Relaxed structures: P63/mmc Ti(10-10) on P42/mnm MgSb2O6(101)

7 cells of Ti(10-10) on 2 of MgSb2O6(101), with [0001] along [010]; the film is strained by +1.0% and +0.3% in the plane and −0.6% along its normal. The learned potential PET-MAD placed the film on the substrate, for up to three pairs of terminations. DFT then relaxed up to 6 Å on each side of the interface, with the rest of the substrate held and the rest of the film rigid, and the same atoms of each slab alone.

The interface (Mg20O120Sb40Ti70), relaxed in r2SCAN+rVV10:
250
Lattice="4.6503 0 0 0 20.713 0 0 0 46.08" pbc="T T F"
O 4.095 0.192 6.711
O 4.095 10.549 6.711
O 1.18 3.692 6.884
O 1.18 14.048 6.884
Mg 0.129 2.051 7.13
Mg 0.129 12.408 7.13
O 3.796 7.852 8.085
O 3.796 18.209 8.085
O 3.298 2.669 8.295
Sb 2.152 4.391 8.339
Sb 4.558 9.648 8.287
O 3.298 13.025 8.295
Sb 2.152 14.748 8.339
Sb 4.558 20.005 8.287
O 1.409 6.168 8.363
O 1.409 16.524 8.363
O 1.102 0.926 8.456
O 1.102 11.283 8.456
O 3.735 5.082 9.35
O 3.735 15.439 9.35
Sb 0.005 6.855 9.569
O 3.324 10.294 9.638
Sb 0.005 17.212 9.569
O 3.324 20.651 9.638
Sb 2.369 1.656 9.742
O 0.95 8.641 9.673
Sb 2.369 12.013 9.742
O 0.95 18.998 9.673
O 1.41 3.399 9.854
O 1.41 13.755 9.854
O 3.261 7.42 10.921
O 3.261 17.777 10.921
O 3.73 2.294 10.997
O 3.73 12.651 10.997
Mg 4.631 4.126 11.066
O 0.916 5.941 11.12
Mg 2.32 9.244 11.064
Mg 4.631 14.482 11.066
O 0.916 16.297 11.12
Mg 2.32 19.6 11.064
O 1.411 0.73 11.202
O 1.411 11.087 11.202
O 3.204 4.743 12.338
O 3.204 15.1 12.338
Sb 0 1.343 12.446
Sb 2.325 6.522 12.446
O 3.759 9.914 12.356
Sb 0 11.7 12.446
Sb 2.325 16.878 12.446
O 3.759 20.27 12.356
O 0.921 3.089 12.599
O 1.404 8.267 12.599
O 0.921 13.446 12.599
O 1.404 18.624 12.599
O 3.246 2.005 13.685
O 3.729 7.184 13.685
O 3.246 12.362 13.685
O 3.729 17.54 13.685
Sb 2.325 3.751 13.838
Sb 0 8.929 13.838
Sb 2.325 14.107 13.838
Sb 0 19.286 13.838
O 0.888 0.357 13.936
O 1.437 5.535 13.936
O 0.888 10.713 13.936
O 1.437 15.892 13.936
O 3.729 4.35 15.109
O 3.246 9.528 15.109
O 3.729 14.707 15.109
O 3.246 19.885 15.109
Mg 2.325 1.002 15.22
Mg 0 6.18 15.22
Mg 2.325 11.359 15.22
Mg 0 16.537 15.22
O 1.404 2.832 15.331
O 0.921 8.011 15.331
O 1.404 13.189 15.331
O 0.921 18.367 15.331
O 3.762 1.647 16.504
O 3.213 6.825 16.504
O 3.762 12.004 16.504
O 3.213 17.182 16.504
Sb 0 3.431 16.601
Sb 2.325 8.61 16.601
Sb 0 13.788 16.601
Sb 2.325 18.966 16.601
O 1.404 -0.001 16.754
O 0.921 5.177 16.754
O 1.404 10.355 16.754
O 0.921 15.534 16.754
O 3.246 4.093 17.84
O 3.729 9.271 17.84
O 3.246 14.45 17.84
O 3.729 19.628 17.84
Sb 0 0.661 17.993
Sb 2.325 5.839 17.993
Sb 0 11.017 17.993
Sb 2.325 16.196 17.993
O 0.888 2.445 18.091
O 1.437 7.623 18.091
O 0.888 12.801 18.091
O 1.437 17.98 18.091
O 3.246 1.26 19.264
O 3.729 6.438 19.264
O 3.246 11.617 19.264
O 3.729 16.795 19.264
Mg 2.325 3.09 19.375
Mg 0 8.268 19.375
Mg 2.325 13.447 19.375
Mg 0 18.625 19.375
O 1.404 4.92 19.486
O 0.921 10.098 19.486
O 1.404 15.277 19.486
O 0.921 20.455 19.486
O 3.762 3.735 20.659
O 3.213 8.914 20.659
O 3.762 14.092 20.659
O 3.213 19.27 20.659
Sb 2.325 0.341 20.756
Sb 0 5.519 20.756
Sb 2.325 10.698 20.756
Sb 0 15.876 20.756
O 1.404 2.087 20.91
O 0.921 7.265 20.91
O 1.404 12.444 20.91
O 0.921 17.622 20.91
O 3.705 1.02 22.025
O 3.281 6.178 22.045
O 3.735 11.345 21.981
O 3.24 16.567 21.962
Sb 2.325 7.915 22.137
Sb 4.649 13.104 22.142
Sb 2.316 18.3 22.137
Sb 4.647 2.746 22.159
O 1.438 9.688 22.244
O 1.423 20.08 22.249
O 0.891 4.526 22.259
O 0.876 14.902 22.251
O 3.231 13.712 23.381
O 3.701 18.944 23.403
O 3.286 3.338 23.522
O 3.685 8.5 23.483
Mg 0.044 10.366 23.509
Mg 2.353 15.528 23.459
Mg 4.619 0.016 23.573
Mg 2.361 5.151 23.559
O 1.379 6.949 23.617
O 0.928 12.237 23.637
O 0.908 1.819 23.67
O 1.417 17.398 23.661
O 3.682 16.27 24.748
O 3.303 10.908 24.777
Sb 4.591 17.933 24.843
O 3.125 0.613 24.923
Sb 0.05 7.616 24.904
Sb 2.283 2.378 24.97
O 1.343 4.149 25.029
O 1.023 9.301 25.035
Sb 2.387 12.832 24.956
O 3.606 5.9 25.201
O 0.833 19.737 25.152
O 1.524 14.849 25.277
Mg 2.358 16.408 26.2
O 3.163 18.451 26.168
O 3.506 3.133 26.349
Sb 2.318 10.171 26.298
O 0.967 6.713 26.363
Sb 2.252 20.243 26.421
Sb 0.229 4.713 26.499
O 3.464 8.427 26.451
Sb 0.038 14.102 26.483
O 1.269 1.624 26.557
O 0.698 17.357 26.593
Mg 2.723 6.633 26.953
O 2.76 13.497 28.141
O 2.834 16.481 28.127
Ti 4.205 17.889 28.059
O 0.212 19.784 28.083
O 2.476 4.956 28.199
Ti 3.399 3.098 28.371
O 1.185 8.854 28.431
Ti 1.202 1.544 28.519
O 0.994 11.704 28.484
Ti 3.783 8.735 28.586
Ti 3.793 11.964 28.666
Ti 3.834 14.963 28.872
Ti 3.514 0.038 28.972
Ti 1.174 4.177 29.535
Ti 3.535 5.901 29.539
Ti 1.371 13.405 29.469
Ti 1.527 16.665 29.533
Ti 1.353 19.352 29.649
Ti 1.375 10.338 29.693
Ti 1.34 7.482 29.752
Ti 3.85 1.707 30.98
Ti 3.729 10.487 31.208
Ti 3.815 13.386 31.314
Ti 3.923 16.465 31.274
Ti 3.735 19.235 31.302
Ti 3.773 4.295 31.384
Ti 3.696 7.697 31.354
Ti 1.454 0.12 31.904
Ti 1.409 5.926 31.886
Ti 1.529 14.947 31.938
Ti 1.449 2.989 32.076
Ti 1.449 11.944 32.098
Ti 1.486 17.881 32.142
Ti 1.41 9.008 32.166
Ti 3.763 0.097 33.767
Ti 3.763 3.056 33.767
Ti 3.763 6.015 33.767
Ti 3.763 8.974 33.767
Ti 3.763 11.933 33.767
Ti 3.763 14.892 33.767
Ti 3.763 17.851 33.767
Ti 1.439 1.582 34.583
Ti 1.439 4.541 34.583
Ti 1.439 7.5 34.583
Ti 1.439 10.459 34.583
Ti 1.439 13.418 34.583
Ti 1.439 16.377 34.583
Ti 1.439 19.336 34.583
Ti 3.755 1.571 36.286
Ti 3.755 4.53 36.286
Ti 3.755 7.489 36.286
Ti 3.755 10.448 36.286
Ti 3.755 13.407 36.286
Ti 3.755 16.366 36.286
Ti 3.755 19.325 36.286
Ti 1.431 0.098 37.073
Ti 1.431 3.057 37.073
Ti 1.431 6.016 37.073
Ti 1.431 8.975 37.073
Ti 1.431 11.934 37.073
Ti 1.431 14.893 37.073
Ti 1.431 17.852 37.073
Ti 3.756 0.078 38.673
Ti 3.756 3.037 38.673
Ti 3.756 5.996 38.673
Ti 3.756 8.955 38.673
Ti 3.756 11.914 38.673
Ti 3.756 14.873 38.673
Ti 3.756 17.832 38.673
Ti 1.429 1.567 39.449
Ti 1.429 4.526 39.449
Ti 1.429 7.485 39.449
Ti 1.429 10.444 39.449
Ti 1.429 13.403 39.449
Ti 1.429 16.362 39.449
Ti 1.429 19.321 39.449

The strained slab of P63/mmc Ti(10-10) alone (Ti70), relaxed in r2SCAN+rVV10:
70
Lattice="4.6503 0 0 0 20.713 0 0 0 24" pbc="T T F"
Ti 3.8 0.003 6.649
Ti 3.801 2.961 6.648
Ti 3.801 5.923 6.649
Ti 3.801 8.878 6.649
Ti 3.8 11.841 6.648
Ti 3.8 14.797 6.648
Ti 3.8 17.758 6.648
Ti 1.478 1.483 7.442
Ti 1.478 4.442 7.443
Ti 1.478 7.401 7.441
Ti 1.478 10.36 7.443
Ti 1.477 13.319 7.442
Ti 1.478 16.278 7.443
Ti 1.477 19.237 7.442
Ti 3.804 1.483 9.072
Ti 3.803 4.442 9.072
Ti 3.803 7.401 9.072
Ti 3.803 10.36 9.072
Ti 3.803 13.319 9.072
Ti 3.804 16.278 9.072
Ti 3.803 19.237 9.072
Ti 1.479 0.005 9.883
Ti 1.478 2.964 9.883
Ti 1.479 5.923 9.883
Ti 1.479 8.882 9.883
Ti 1.478 11.841 9.883
Ti 1.479 14.8 9.883
Ti 1.479 17.759 9.883
Ti 3.805 0.003 11.59
Ti 3.805 2.962 11.59
Ti 3.805 5.921 11.59
Ti 3.805 8.88 11.59
Ti 3.805 11.839 11.59
Ti 3.805 14.798 11.59
Ti 3.805 17.757 11.59
Ti 1.481 1.488 12.407
Ti 1.481 4.447 12.407
Ti 1.481 7.406 12.407
Ti 1.481 10.365 12.407
Ti 1.481 13.324 12.407
Ti 1.481 16.283 12.407
Ti 1.481 19.242 12.407
Ti 3.797 1.476 14.11
Ti 3.797 4.435 14.11
Ti 3.797 7.394 14.11
Ti 3.797 10.353 14.11
Ti 3.797 13.312 14.11
Ti 3.797 16.271 14.11
Ti 3.797 19.23 14.11
Ti 1.473 0.003 14.897
Ti 1.473 2.962 14.897
Ti 1.473 5.921 14.897
Ti 1.473 8.88 14.897
Ti 1.473 11.839 14.897
Ti 1.473 14.798 14.897
Ti 1.473 17.757 14.897
Ti 3.799 2.942 16.496
Ti 3.799 5.901 16.496
Ti 3.799 8.86 16.496
Ti 3.799 11.819 16.496
Ti 3.799 14.778 16.496
Ti 3.799 17.737 16.496
Ti 3.799 20.696 16.496
Ti 1.471 1.472 17.272
Ti 1.471 4.431 17.272
Ti 1.471 7.39 17.272
Ti 1.471 10.349 17.272
Ti 1.471 13.308 17.272
Ti 1.471 16.267 17.272
Ti 1.471 19.226 17.272
